Relaxed point defects in HgInPSe (R3m)

Each is one defect in a periodic cell, named by the atoms that it adds and removes. Nearby atoms may have rearranged, and its site needn't be the most stable one. Unless it was free, the lattice is the bulk crystal's, which may come from another functional.

One Se vacancy (Hg12In12P12Se11, charge +2), relaxed in r2SCAN+rVV10:
47
Lattice="-8.4261 2.4324 -7.0212 -2.1065 -8.5134 -7.0212 -10.5326 1.2162 7.0212" pbc="T T T"
P -10.509 -6.067 -11.492
In -10.544 -3.622 -10.797
Se -4.18 -7.263 -8.183
Se -6.331 -3.651 -8.201
Se -14.811 -3.586 -8.205
Se -10.54 -3.636 -8.177
Se -8.371 0.023 -8.187
Hg -8.447 -4.884 -7.062
Hg -12.705 -4.834 -7.082
Hg -4.305 -4.866 -6.965
Hg -6.356 -1.286 -6.966
Hg -14.702 -1.185 -6.958
Hg -10.537 -1.219 -7.036
Hg -16.519 -5.103 -6.882
Hg -8.776 2.238 -6.856
P -12.663 -4.83 -4.579
P -8.392 -4.847 -4.572
P -10.5 -1.171 -4.566
P -12.587 2.437 -4.562
P -16.836 -4.855 -4.487
P -4.214 -4.849 -4.521
P -18.942 -1.207 -4.484
P -14.704 -1.192 -4.515
P -6.309 -1.225 -4.521
In -10.529 -6.087 -4.282
In -14.72 -6.108 -3.77
In -6.307 -6.101 -3.811
In -16.802 -2.404 -3.8
In -12.573 -2.399 -3.821
In -8.439 -2.413 -3.811
In -4.201 -2.424 -3.774
In -6.3 1.192 -3.78
In -14.684 1.253 -3.812
In -10.515 1.227 -3.707
Se -12.697 -2.47 -1.201
Se -8.42 -2.548 -1.185
Se -4.195 -2.426 -1.164
Se -14.806 1.201 -1.193
Se -6.319 1.196 -1.159
Se -10.547 1.203 -1.107
Hg -8.435 -0.101 -0.069
Hg -12.707 -0.035 -0.021
Hg -4.234 -0.014 -0.008
Hg -10.609 -3.243 0.143
P -8.406 -0.047 2.434
P -12.642 0.001 2.452
In -10.546 -1.178 3.247

One Se vacancy (Hg12In12P12Se11, charge -2), loosely relaxed in r2SCAN+rVV10:
47
Lattice="-8.4261 2.4324 -7.0212 -2.1065 -8.5134 -7.0212 -10.5326 1.2162 7.0212" pbc="T T T"
P -10.495 -6.034 -11.593
In -10.434 -3.616 -10.759
Se -4.285 -7.249 -8.27
Se -6.419 -3.698 -8.218
Se -14.683 -3.808 -8.091
Se -10.5 -3.544 -8.115
Se -8.367 0.34 -8.099
Hg -17.527 -4.543 -7.769
Hg -14.825 -1.34 -7.068
Hg -4.277 -4.817 -7.036
Hg -10.445 -1.053 -6.991
Hg -8.531 -4.993 -6.938
Hg -12.501 -4.879 -6.801
P -16.902 -4.808 -4.968
P -14.723 -1.279 -4.57
P -6.308 -1.214 -4.565
P -8.385 -4.904 -4.451
P -4.153 -4.858 -4.542
P -10.497 -1.209 -4.506
P -12.611 2.429 -4.509
P -12.451 -4.97 -4.305
In -14.807 -5.972 -3.918
In -16.902 -2.476 -3.87
In -6.239 1.272 -3.878
In -4.177 -2.406 -3.79
In -10.469 1.239 -3.773
In -6.227 -6.072 -3.691
In -12.619 -2.471 -3.742
In -8.387 -2.446 -3.71
In -14.715 1.131 -3.745
In -10.278 -6.259 -3.268
Se -6.339 1.143 -1.21
Se -8.625 -2.648 -1.088
Se -12.635 -2.39 -1.133
Se -4.238 -2.445 -1.147
Se -14.738 1.233 -1.133
Se -10.505 1.269 -1.134
Hg -10.889 -4.363 -0.226
Hg -12.378 -6.692 -0.073
Hg -16.906 -0.014 -0.067
Hg -8.512 -0.144 -0.004
Hg -12.669 -0.004 0.04
Hg -4.211 0.014 0.034
P -10.52 -3.596 2.382
P -12.591 0.037 2.516
P -8.362 -0.02 2.493
In -10.476 -1.223 3.311

One Se vacancy (Hg12In12P12Se11, charge -1, atomic moments summing to 0.6 μB), loosely relaxed in r2SCAN+rVV10:
47
Lattice="-8.4261 2.4324 -7.0212 -2.1065 -8.5134 -7.0212 -10.5326 1.2162 7.0212" pbc="T T T"
P -10.466 -6.033 -11.61
In -10.473 -3.624 -10.754
Se -4.18 -7.282 -8.259
Se -6.41 -3.698 -8.188
Se -8.375 0.256 -8.167
Se -14.805 -3.776 -8.078
Se -10.532 -3.564 -8.119
Hg -17.607 -4.457 -7.655
Hg -4.271 -4.847 -7.034
Hg -14.776 -1.303 -7.029
Hg -10.449 -1.073 -6.985
Hg -8.545 -4.981 -6.934
Hg -12.567 -4.894 -6.869
P -16.894 -4.817 -4.91
P -18.939 -1.224 -4.613
P -6.311 -1.213 -4.564
P -4.178 -4.865 -4.537
P -14.717 -1.262 -4.529
P -10.492 -1.207 -4.506
P -12.612 2.438 -4.517
P -12.501 -4.934 -4.368
P -8.401 -4.891 -4.443
In -14.8 -6.001 -3.912
In -16.865 -2.496 -3.823
In -4.186 -2.414 -3.8
In -10.467 1.249 -3.811
In -6.23 1.258 -3.849
In -6.255 -6.073 -3.681
In -12.609 -2.453 -3.721
In -8.386 -2.434 -3.697
In -14.715 1.158 -3.735
In -10.375 -6.198 -3.39
Se -4.22 -2.443 -1.156
Se -6.31 1.159 -1.19
Se -10.499 1.256 -1.167
Se -8.575 -2.612 -1.069
Se -12.586 -2.465 -1.105
Se -14.775 1.33 -1.128
Hg -12.331 -6.852 -0.094
Hg -10.753 -4.332 -0.14
Hg -16.89 -0.008 -0.057
Hg -8.489 -0.103 -0.009
Hg -12.688 0.013 -0.023
Hg -4.175 0.004 0.028
P -12.609 0.025 2.465
P -8.37 -0.009 2.494
In -10.497 -1.226 3.227

One P vacancy (Hg12In12P11Se12, charge +3), relaxed in r2SCAN+rVV10:
47
Lattice="-8.4261 2.4324 -7.0212 -2.1065 -8.5134 -7.0212 -10.5326 1.2162 7.0212" pbc="T T T"
In -10.476 -3.079 -10.553
Se -4.379 -7.211 -8.174
Se -14.815 -3.642 -8.163
Se -8.433 -0.188 -8.178
Se -10.541 -3.804 -8.135
Se -6.247 -3.606 -8.143
Hg -10.693 -1.328 -7.067
Hg -16.918 -4.981 -7.021
Hg -12.832 -4.866 -6.972
Hg -8.298 -4.793 -6.972
Hg -14.783 -1.245 -6.984
P -4.206 -4.857 -4.572
P -16.789 -4.786 -4.573
P -10.506 -1.282 -4.608
P -18.863 -1.195 -4.579
P -6.314 -1.207 -4.571
P -12.59 -4.879 -4.536
P -8.359 -4.821 -4.525
P -14.71 -1.191 -4.539
In -14.704 -6.044 -3.791
In -10.452 -6.029 -3.802
In -12.64 -2.465 -3.812
In -4.201 -2.421 -3.834
In -14.785 1.238 -3.809
In -6.291 -6.056 -3.728
In -16.783 -2.387 -3.711
In -8.395 -2.411 -3.73
In -11.032 0.94 -3.64
In -5.795 0.982 -3.525
Se -10.514 -6.076 -1.157
Se -4.253 -2.461 -1.208
Se -12.601 -2.345 -1.192
Se -14.647 1.199 -1.191
Se -10.448 1.262 -1.189
Se -8.449 -2.501 -1.144
Se -6.457 1.282 -1.107
Hg -10.658 -3.657 -0.008
Hg -14.626 -3.575 -0.011
Hg -8.523 -0.176 0.05
Hg -4.388 -0.096 -0.046
Hg -16.729 0.067 -0.01
Hg -12.551 0.043 0.063
P -4.271 0.066 2.412
P -12.612 0.023 2.512
P -8.421 0.058 2.485
In -10.487 -1.192 3.226
Hg -10.656 1.145 6.079

One P vacancy (Hg12In12P11Se12, charge -3), relaxed in r2SCAN+rVV10:
47
Lattice="-8.4261 2.4324 -7.0212 -2.1065 -8.5134 -7.0212 -10.5326 1.2162 7.0212" pbc="T T T"
Hg -10.19 -5.885 -13.397
In -10.841 -4.126 -11.095
Se -6.357 -3.671 -8.255
Se -10.535 -3.547 -8.319
Se -4.041 -7.399 -8.163
Se -14.726 -3.657 -8.225
Se -8.418 0.206 -8.158
Hg -4.33 -4.98 -7.069
Hg -8.568 -4.942 -7.14
Hg -6.461 -1.262 -7.074
Hg -16.853 -4.836 -6.991
Hg -12.531 -4.795 -7.019
Hg -10.443 -1.208 -6.959
P -8.473 -4.886 -4.654
P -4.263 -4.826 -4.592
P -6.31 -1.278 -4.593
P -14.76 -1.223 -4.558
P -17.057 -4.941 -4.523
P -12.689 -4.782 -4.537
P -19.13 -1.346 -4.522
P -10.468 -0.988 -4.477
P -12.414 2.38 -4.476
In -6.888 1.184 -4.059
In -10.581 -6.104 -3.86
In -6.354 -6.087 -3.864
In -16.929 -2.472 -3.866
In -8.451 -2.45 -3.86
In -4.212 -2.43 -3.771
In -12.561 -2.324 -3.79
In -14.618 1.232 -3.789
In -14.851 -6.021 -3.745
In -9.904 1.582 -3.592
Se -10.447 -6.039 -1.274
Se -6.235 1.164 -1.291
Se -12.657 -2.443 -1.162
Se -8.426 -2.41 -1.202
Se -14.754 1.204 -1.161
Se -4.189 -2.423 -1.144
Se -10.547 1.211 -1.003
Hg -10.515 -3.678 0.026
Hg -6.337 -3.657 -0.027
Hg -8.319 0.057 0.004
Hg -12.726 -0.062 0.071
Hg -4.167 0.06 0.064
P -8.382 -0.077 2.487
P -12.614 0.019 2.536
In -10.538 -1.327 3.278

One P vacancy (Hg12In12P11Se12, charge +1), relaxed in r2SCAN+rVV10:
47
Lattice="-8.4261 2.4324 -7.0212 -2.1065 -8.5134 -7.0212 -10.5326 1.2162 7.0212" pbc="T T T"
Hg -10.581 -6.125 -12.841
In -10.52 -3.244 -10.737
Se -14.753 -3.673 -8.198
Se -10.562 -3.749 -8.225
Se -3.989 -7.509 -8.117
Se -6.321 -3.654 -8.132
Se -8.5 0.294 -8.123
Hg -10.494 -1.233 -7.206
Hg -16.95 -4.835 -7.108
Hg -12.742 -4.978 -6.975
Hg -8.443 -4.877 -6.949
P -4.243 -4.84 -4.682
P -10.49 -1.228 -4.695
P -6.319 -1.248 -4.683
P -16.772 -4.812 -4.594
P -18.875 -1.168 -4.598
P -14.736 -1.208 -4.569
P -8.438 -4.869 -4.481
P -12.605 -4.838 -4.522
In -10.569 1.199 -3.971
In -4.191 -2.414 -3.865
In -6.295 -6.076 -3.793
In -12.609 -2.382 -3.81
In -8.413 -2.408 -3.793
In -14.693 1.223 -3.814
In -14.695 -6.077 -3.714
In -10.545 -6.086 -3.651
In -16.83 -2.415 -3.713
In -5.983 1.039 -3.727
Se -10.487 1.24 -1.336
Se -4.253 -2.453 -1.241
Se -12.624 -2.419 -1.191
Se -8.448 -2.436 -1.177
Se -14.732 1.221 -1.194
Se -6.42 1.24 -1.209
Se -10.788 -6.234 -0.993
Hg -14.738 -3.837 -0.174
Hg -4.207 0.043 -0.187
Hg -17.016 0.091 -0.177
Hg -10.553 -3.758 -0.09
Hg -6.355 -3.676 -0.017
Hg -12.649 -0.001 -0.041
Hg -8.567 -0.041 0.038
P -4.206 0.047 2.324
P -12.597 0.031 2.434
P -8.39 0.022 2.492
In -10.508 -1.167 3.301

One P vacancy (Hg12In12P11Se12, charge -1), loosely relaxed in r2SCAN+rVV10:
47
Lattice="-8.4261 2.4324 -7.0212 -2.1065 -8.5134 -7.0212 -10.5326 1.2162 7.0212" pbc="T T T"
In -10.878 -4.039 -10.803
Se -6.32 -3.765 -8.202
Se -14.68 -3.662 -8.249
Se -10.578 -3.513 -8.187
Se -8.406 0.118 -8.201
Se -3.905 -7.549 -8.031
Hg -4.236 -5.084 -7.094
Hg -8.574 -4.893 -7.056
Hg -16.793 -4.834 -7.059
Hg -6.428 -1.316 -7.125
Hg -10.502 -1.065 -6.964
Hg -12.566 -4.877 -6.932
Hg -7.92 2.087 -6.095
P -16.714 -4.893 -4.561
P -8.544 -4.811 -4.569
P -4.249 -4.831 -4.613
P -6.296 -1.334 -4.632
P -14.768 -1.194 -4.572
P -12.595 -4.731 -4.467
P -19.141 -1.46 -4.504
P -10.479 -0.833 -4.492
In -6.228 1.13 -4.069
In -6.396 -5.961 -3.867
In -16.889 -2.462 -3.8
In -4.161 -2.436 -3.815
In -8.506 -2.344 -3.819
In -12.559 -2.235 -3.767
In -14.723 1.25 -3.828
In -10.342 1.814 -3.847
In -10.582 -6.131 -3.726
In -14.631 -6.071 -3.638
Se -6.428 1.268 -1.395
Se -8.481 -2.455 -1.173
Se -12.643 -2.417 -1.154
Se -4.245 -2.402 -1.193
Se -14.765 1.214 -1.198
Se -10.532 1.3 -1.216
Se -10.599 -6.191 -1.087
Hg -4.244 0.117 -0.171
Hg -10.575 -3.743 0.035
Hg -6.359 -3.69 -0.036
Hg -12.679 0.012 -0.015
Hg -8.464 0.009 -0.034
P -4.269 0.123 2.344
P -8.472 -0.063 2.449
P -12.586 0.037 2.467
In -10.594 -1.395 3.22

One P vacancy (Hg12In12P11Se12, charge -2, atomic moments summing to 0.6 μB), relaxed in r2SCAN+rVV10:
47
Lattice="-8.4261 2.4324 -7.0212 -2.1065 -8.5134 -7.0212 -10.5326 1.2162 7.0212" pbc="T T T"
Hg -10.037 -6.102 -13.159
In -10.83 -4.082 -11.007
Se -10.569 -3.553 -8.298
Se -14.707 -3.666 -8.242
Se -6.349 -3.723 -8.225
Se -3.945 -7.481 -8.073
Se -8.419 0.205 -8.144
Hg -4.28 -5.026 -7.091
Hg -8.598 -4.899 -7.091
Hg -6.469 -1.291 -7.11
Hg -16.822 -4.842 -7.02
Hg -12.551 -4.847 -6.985
Hg -10.48 -1.152 -6.992
P -8.497 -4.849 -4.606
P -4.253 -4.836 -4.61
P -6.295 -1.329 -4.623
P -14.758 -1.211 -4.564
P -12.583 2.459 -4.603
P -16.842 -4.918 -4.53
P -12.635 -4.766 -4.51
P -19.112 -1.366 -4.502
P -10.48 -0.942 -4.509
In -6.474 1.144 -4.066
In -6.365 -6.039 -3.874
In -10.571 -6.104 -3.784
In -16.901 -2.461 -3.83
In -8.477 -2.396 -3.843
In -4.183 -2.449 -3.791
In -12.559 -2.295 -3.782
In -14.686 1.24 -3.815
In -14.715 -6.055 -3.671
In -10.178 1.669 -3.748
Se -6.368 1.226 -1.343
Se -10.533 -6.095 -1.163
Se -12.654 -2.42 -1.159
Se -8.449 -2.434 -1.191
Se -4.227 -2.416 -1.169
Se -14.778 1.211 -1.183
Se -10.565 1.241 -1.111
Hg -4.213 0.1 -0.088
Hg -10.546 -3.679 0.045
Hg -6.352 -3.691 -0.028
Hg -12.727 -0.013 0.041
Hg -8.434 0.017 -0.008
P -8.433 -0.052 2.474
P -12.599 0.022 2.512
In -10.555 -1.334 3.282

One Hg vacancy (Hg11In12P12Se12, charge -2), relaxed in r2SCAN+rVV10:
47
Lattice="-8.4261 2.4324 -7.0212 -2.1065 -8.5134 -7.0212 -10.5326 1.2162 7.0212" pbc="T T T"
P -10.51 -6.067 -11.871
In -10.516 -3.77 -10.832
Se -14.772 -3.681 -8.177
Se -10.537 -3.594 -8.186
Se -3.921 -7.492 -8.132
Se -6.305 -3.642 -8.146
Se -8.449 0.349 -8.137
Hg -4.259 -5.089 -7.073
Hg -10.408 -1.102 -7.071
Hg -6.541 -1.146 -7.075
Hg -12.643 -4.88 -6.99
Hg -8.486 -4.9 -7.027
Hg -17.014 -4.825 -7.018
P -4.176 -4.87 -4.574
P -10.51 -1.175 -4.568
P -6.308 -1.179 -4.576
P -12.595 2.435 -4.567
P -16.848 -4.863 -4.523
P -12.623 -4.859 -4.516
P -8.408 -4.852 -4.536
P -18.958 -1.212 -4.528
P -14.732 -1.206 -4.543
In -6.283 -6.074 -3.792
In -16.85 -2.428 -3.757
In -12.601 -2.408 -3.781
In -8.404 -2.4 -3.792
In -4.209 -2.428 -3.816
In -14.71 1.24 -3.783
In -10.396 1.297 -3.828
In -6.417 1.294 -3.811
In -14.754 -6.065 -3.685
In -10.498 -6.06 -3.686
Se -12.647 -2.448 -1.155
Se -8.47 -2.445 -1.156
Se -4.228 -2.438 -1.179
Se -14.766 1.215 -1.157
Se -10.528 1.219 -1.179
Se -6.277 1.183 -1.165
Se -10.744 -6.212 -1.106
Hg -10.582 -3.824 -0.001
Hg -6.354 -3.668 -0.006
Hg -12.689 -0.027 0.01
Hg -8.443 -0.004 0.027
Hg -4.053 0.053 -0.046
P -12.615 0.018 2.481
P -8.417 0.014 2.502
In -10.528 -1.229 3.329

One In vacancy (Hg12In11P12Se12, charge -3), loosely relaxed in r2SCAN+rVV10:
47
Lattice="-8.4261 2.4324 -7.0212 -2.1065 -8.5134 -7.0212 -10.5326 1.2162 7.0212" pbc="T T T"
P -10.518 -6.074 -11.594
In -10.502 -3.632 -10.79
Se -4.196 -7.344 -8.2
Se -14.721 -3.704 -8.183
Se -10.53 -3.703 -8.183
Se -6.342 -3.666 -8.192
Se -8.452 0.026 -8.203
Hg -17.074 -4.758 -7.043
Hg -14.855 -1.289 -7.018
Hg -10.552 -1.274 -7.025
Hg -12.716 -4.905 -6.83
Hg -8.426 -4.875 -6.816
P -16.802 -4.864 -4.568
P -4.198 -4.865 -4.564
P -18.934 -1.175 -4.567
P -6.307 -1.202 -4.565
P -10.519 -1.25 -4.544
P -14.703 -1.193 -4.536
P -12.66 2.458 -4.544
P -12.317 -5.078 -4.412
P -8.64 -4.991 -4.377
In -14.602 -6.013 -3.84
In -6.391 -5.998 -3.819
In -12.629 -2.6 -3.845
In -8.385 -2.537 -3.827
In -16.825 -2.417 -3.809
In -4.183 -2.418 -3.809
In -10.557 1.201 -3.819
In -6.287 1.235 -3.768
In -14.886 1.307 -3.846
Se -10.517 -6.078 -1.48
Se -4.236 -2.451 -1.176
Se -12.61 -2.446 -1.181
Se -8.459 -2.408 -1.168
Se -14.739 1.247 -1.182
Se -10.507 1.219 -1.199
Se -6.363 1.234 -1.162
Hg -12.43 -7.189 -0.034
Hg -10.564 -3.907 -0.019
Hg -14.743 -3.687 -0.035
Hg -16.872 0.016 -0.036
Hg -12.649 -0.007 -0.024
Hg -4.269 0.002 -0.004
Hg -8.494 -0.087 0.188
P -12.612 0.018 2.461
P -8.449 0.382 2.6
In -10.404 -1.122 3.176

One interstitial Se atom (Hg12In12P12Se13, charge -2), loosely relaxed in r2SCAN+rVV10:
49
Lattice="-8.4261 2.4324 -7.0212 -2.1065 -8.5134 -7.0212 -10.5326 1.2162 7.0212" pbc="T T T"
P -10.553 -6.089 -11.652
In -10.584 -3.669 -10.857
Se -4.196 -7.153 -8.214
Se -6.517 -3.745 -8.222
Se -10.649 -3.575 -8.227
Se -8.32 -0.051 -8.229
Se -15.002 -4.049 -8.029
Hg -6.353 -1.314 -7.112
Hg -8.712 -4.987 -7.03
Hg -12.732 -4.798 -6.975
Hg -17.095 -5.261 -6.923
Hg -15.035 -1.399 -6.884
Hg -10.696 -1.174 -6.917
P -4.149 -4.841 -4.737
P -6.263 -1.162 -4.689
P -8.452 -4.883 -4.585
P -16.882 -4.898 -4.5
P -12.624 -4.858 -4.516
P -10.404 -1.286 -4.489
P -18.997 -1.225 -4.521
P -14.748 -1.22 -4.496
P -12.629 2.557 -4.48
In -4.132 -2.393 -3.899
In -10.556 1.189 -3.877
In -14.731 -6.091 -3.781
In -16.884 -2.447 -3.798
In -12.574 -2.422 -3.812
In -6.371 1.201 -3.811
In -14.71 1.262 -3.805
In -10.521 -6.067 -3.747
In -6.262 -5.854 -3.61
In -8.168 -2.521 -3.587
Se -5.905 -3.483 -2.258
Se -3.093 -1.766 -1.498
Se -10.301 1.355 -1.271
Se -12.722 -2.29 -1.22
Se -14.682 0.986 -1.219
Se -6.315 1.121 -1.186
Se -10.531 -6.124 -1.134
Se -8.847 -2.427 -1.008
Hg -14.827 -3.559 -0.143
Hg -0.09 -0.048 -0.102
Hg -12.322 0.167 -0.125
Hg -10.915 -3.748 0.063
Hg -8.408 -0.075 0.052
Hg -4.263 -0.124 0.108
P -12.549 0.055 2.31
P -8.41 0.017 2.51
In -10.532 -1.2 3.22

One interstitial Se atom (Hg12In12P12Se13, charge -1, atomic moments summing to 0.7 μB), relaxed in r2SCAN+rVV10:
49
Lattice="-8.4261 2.4324 -7.0212 -2.1065 -8.5134 -7.0212 -10.5326 1.2162 7.0212" pbc="T T T"
P -10.531 -6.077 -11.605
In -10.555 -3.649 -10.831
Se -8.429 0.01 -8.251
Se -4.213 -7.299 -8.247
Se -6.492 -3.743 -8.205
Se -10.636 -3.598 -8.203
Se -15.015 -3.967 -8.06
Hg -6.461 -1.289 -7.151
Hg -8.657 -4.953 -6.99
Hg -12.769 -4.793 -6.993
Hg -17.097 -5.212 -6.937
Hg -10.606 -1.228 -6.899
Hg -15.068 -1.384 -6.832
P -4.141 -4.872 -4.759
P -6.278 -1.148 -4.717
P -16.866 -4.88 -4.513
P -12.613 -4.853 -4.534
P -8.412 -4.866 -4.538
P -10.387 -1.273 -4.466
P -18.974 -1.221 -4.523
P -14.73 -1.211 -4.456
P -12.612 2.547 -4.457
In -4.113 -2.385 -4.129
In -10.533 1.196 -3.859
In -14.726 -6.084 -3.824
In -10.511 -6.061 -3.758
In -16.867 -2.44 -3.781
In -12.555 -2.424 -3.804
In -6.336 1.209 -3.797
In -14.708 1.272 -3.787
In -6.229 -5.877 -3.626
In -8.154 -2.492 -3.598
Se -5.704 -3.416 -2.145
Se -3.394 -1.927 -1.441
Se -12.742 -2.351 -1.208
Se -14.743 1.016 -1.196
Se -6.339 1.148 -1.17
Se -10.334 1.343 -1.248
Se -10.545 -6.114 -1.144
Se -8.789 -2.465 -1.034
Hg -14.846 -3.696 -0.176
Hg -12.387 0.13 -0.183
Hg -8.434 -0.092 0.041
Hg -0.048 -0.018 -0.033
Hg -10.89 -3.743 0.065
Hg -4.295 -0.024 0.131
P -12.525 0.063 2.271
P -8.402 0.023 2.499
In -10.521 -1.201 3.191

One interstitial P atom (Hg12In12P13Se12, charge +1), relaxed in r2SCAN+rVV10:
49
Lattice="-8.4261 2.4324 -7.0212 -2.1065 -8.5134 -7.0212 -10.5326 1.2162 7.0212" pbc="T T T"
P -10.502 -6.075 -11.608
In -10.578 -3.645 -10.87
Se -14.565 -3.624 -8.452
Se -4.3 -7.495 -8.267
Se -10.474 -3.726 -8.246
Se -8.39 0.012 -8.232
Se -6.442 -3.57 -8.058
Hg -4.421 -5.076 -7.207
Hg -8.477 -5.023 -6.99
Hg -12.53 -4.828 -6.954
Hg -16.925 -4.576 -6.966
Hg -10.163 -1.475 -6.863
P -4.212 -4.91 -4.742
P -12.638 2.265 -4.73
P -6.265 -1.189 -4.569
P -8.406 -4.891 -4.54
P -16.825 -4.768 -4.521
P -12.658 -4.793 -4.524
P -10.42 -1.281 -4.462
P -19.007 -1.187 -4.508
P -14.842 -1.125 -4.17
In -6.289 -6.225 -4.098
In -4.098 -2.433 -4.143
In -14.745 -6.07 -3.853
In -10.485 1.192 -3.871
In -10.546 -6.023 -3.803
In -12.621 -2.362 -3.794
In -6.28 1.239 -3.831
In -14.775 1.36 -3.67
In -8.26 -2.502 -3.628
In -16.963 -2.404 -3.617
P -5.925 -3.75 -1.731
Se -3.805 -2.795 -1.496
Se -10.501 1.353 -1.26
Se -10.591 -6.003 -1.188
Se -12.841 -2.424 -1.19
Se -6.27 1.117 -1.206
Se -8.849 -2.331 -1.081
Se -14.643 1.483 -1.081
Hg -4.325 -0.436 -0.183
Hg -12.534 0.013 -0.182
Hg -0.035 -0.016 -0.019
Hg -8.478 0.073 -0.002
Hg -16.758 0.158 -0.026
Hg -10.907 -3.666 0.092
Hg -6.701 -3.33 0.504
P -12.553 0.065 2.291
P -8.432 0.071 2.468
In -10.533 -1.173 3.187

One interstitial P atom (Hg12In12P13Se12, charge +3), loosely relaxed in r2SCAN+rVV10:
49
Lattice="-8.4261 2.4324 -7.0212 -2.1065 -8.5134 -7.0212 -10.5326 1.2162 7.0212" pbc="T T T"
P -10.473 -6.041 -11.608
In -10.481 -3.599 -10.891
Se -10.596 -3.939 -8.299
Se -4.179 -7.568 -8.184
Se -6.339 -3.665 -8.213
Se -14.589 -3.589 -8.183
Se -8.651 0.16 -8.182
Hg -12.75 -5.171 -6.982
Hg -8.412 -4.857 -6.995
Hg -16.643 -4.825 -6.973
Hg -4.252 -4.619 -6.894
Hg -20.409 -4.489 -6.912
Hg -6.128 -1.38 -6.897
Hg -14.953 -1.338 -6.896
Hg -10.638 -1.933 -6.817
P -12.656 -4.894 -4.556
P -8.416 -4.855 -4.558
P -4.21 -4.85 -4.472
P -16.785 -4.843 -4.523
P -10.532 -1.269 -4.498
P -18.907 -1.168 -4.521
P -14.7 -1.187 -4.487
P -6.312 -1.215 -4.476
P -12.688 2.466 -4.494
In -10.519 1.228 -4.099
In -10.535 -6.076 -3.883
In -6.255 1.242 -3.875
In -14.73 -6.165 -3.842
In -6.334 -6.047 -3.763
In -12.647 -2.482 -3.773
In -8.409 -2.457 -3.764
In -16.812 -2.409 -3.811
In -4.152 -2.391 -3.804
In -14.797 1.239 -3.771
Se -10.664 1.14 -1.394
Se -10.193 -5.89 -1.288
Se -6.601 1.309 -1.282
Se -12.621 -2.59 -1.166
Se -8.297 -2.326 -1.163
Se -14.871 1.304 -1.164
Se -3.946 -2.275 -1.131
P -2.079 -1.197 -0.372
Hg -12.769 -0.082 -0.204
Hg -10.387 -3.499 0.049
Hg -8.743 0.056 0.036
Hg -4.891 0.269 0.208
P -12.655 -0.008 2.292
P -8.463 0.009 2.464
In -10.597 -1.157 3.181

One interstitial P atom (Hg12In12P13Se12, charge -1), loosely relaxed in r2SCAN+rVV10:
49
Lattice="-8.4261 2.4324 -7.0212 -2.1065 -8.5134 -7.0212 -10.5326 1.2162 7.0212" pbc="T T T"
P -10.422 -6.052 -11.57
In -10.459 -3.639 -10.742
Se -8.45 0.042 -8.231
Se -14.771 -3.757 -8.07
Se -10.457 -3.606 -8.131
Se -6.414 -3.615 -8.09
Hg -8.483 -5.024 -6.962
Hg -20.991 -4.877 -7.021
Hg -12.583 -4.824 -6.989
Hg -10.848 -1.14 -7.028
Hg -16.879 -5.041 -6.914
Hg -4.349 -4.792 -6.942
Hg -14.848 -1.443 -6.64
P -10.455 -1.178 -4.583
P -6.193 -1.17 -4.605
P -16.775 -4.848 -4.466
P -12.516 -4.813 -4.52
P -8.34 -4.81 -4.507
P -4.09 -4.781 -4.497
P -18.899 -1.188 -4.488
P -12.52 2.584 -4.504
P -14.678 -1.206 -4.265
In -3.928 -2.284 -4.008
In -10.424 -6.058 -3.771
In -14.62 -6.027 -3.764
In -8.319 -2.368 -3.767
In -14.61 1.318 -3.775
In -10.45 1.263 -3.826
In -16.83 -2.431 -3.666
In -12.487 -2.416 -3.683
In -6.244 1.215 -3.712
In -6.214 -5.913 -3.648
Se -5.778 -2.527 -1.624
P -3.578 -1.998 -1.483
Se -10.427 -6.124 -1.151
Se -14.539 -5.895 -1.167
Se -8.794 -2.522 -1.189
Se -14.65 1.162 -1.165
Se -10.213 1.328 -1.232
Se -12.698 -2.366 -1.09
Se -6.157 1.138 -1.095
Hg -12.321 0.145 -0.224
Hg -8.278 -0.229 -0.026
Hg -16.935 0.125 -0.024
Hg -10.8 -3.789 0.1
Hg -3.911 -0.092 0.07
P -12.391 0.15 2.25
P -8.297 0.031 2.443
In -10.418 -1.147 3.206

One interstitial P atom (Hg12In12P13Se12, charge -3), relaxed in r2SCAN+rVV10:
49
Lattice="-8.4261 2.4324 -7.0212 -2.1065 -8.5134 -7.0212 -10.5326 1.2162 7.0212" pbc="T T T"
P -10.569 -6.095 -11.644
In -10.608 -3.662 -10.883
Se -6.548 -3.784 -8.3
Se -4.215 -7.169 -8.212
Se -10.69 -3.569 -8.246
Se -8.34 -0.057 -8.224
Se -15.013 -4.007 -7.995
Hg -8.787 -5.049 -7.071
Hg -12.77 -4.794 -6.959
Hg -14.652 -1.176 -7
Hg -17.04 -5.266 -6.916
Hg -10.702 -1.206 -6.855
P -4.144 -4.837 -4.806
P -6.261 -1.159 -4.773
P -8.466 -4.893 -4.634
P -14.699 -1.193 -4.566
P -16.892 -4.898 -4.49
P -12.631 -4.864 -4.495
P -19.004 -1.228 -4.512
P -10.364 -1.308 -4.436
P -12.634 2.601 -4.435
In -16.846 -2.424 -3.882
In -10.576 1.18 -3.861
In -14.744 -6.102 -3.774
In -12.563 -2.416 -3.801
In -4.211 -2.437 -3.801
In -6.383 1.175 -3.846
In -14.703 1.269 -3.8
In -10.513 -6.06 -3.726
In -6.251 -5.772 -3.578
In -8.082 -2.556 -3.556
P -5.955 -3.502 -2.343
Se -3.101 -1.775 -1.396
Se -12.714 -2.282 -1.218
Se -14.681 0.981 -1.223
Se -6.339 1.066 -1.213
Se -10.337 1.348 -1.244
Se -10.533 -6.125 -1.111
Se -8.812 -2.44 -0.972
Hg -14.848 -3.541 -0.208
Hg -16.888 -0.159 -0.171
Hg -0.091 -0.048 -0.101
Hg -12.347 0.161 -0.056
Hg -10.871 -3.705 0.064
Hg -8.45 -0.091 0.075
Hg -4.297 -0.119 0.161
P -12.608 0.019 2.375
P -8.422 0.02 2.536
In -10.547 -1.204 3.232
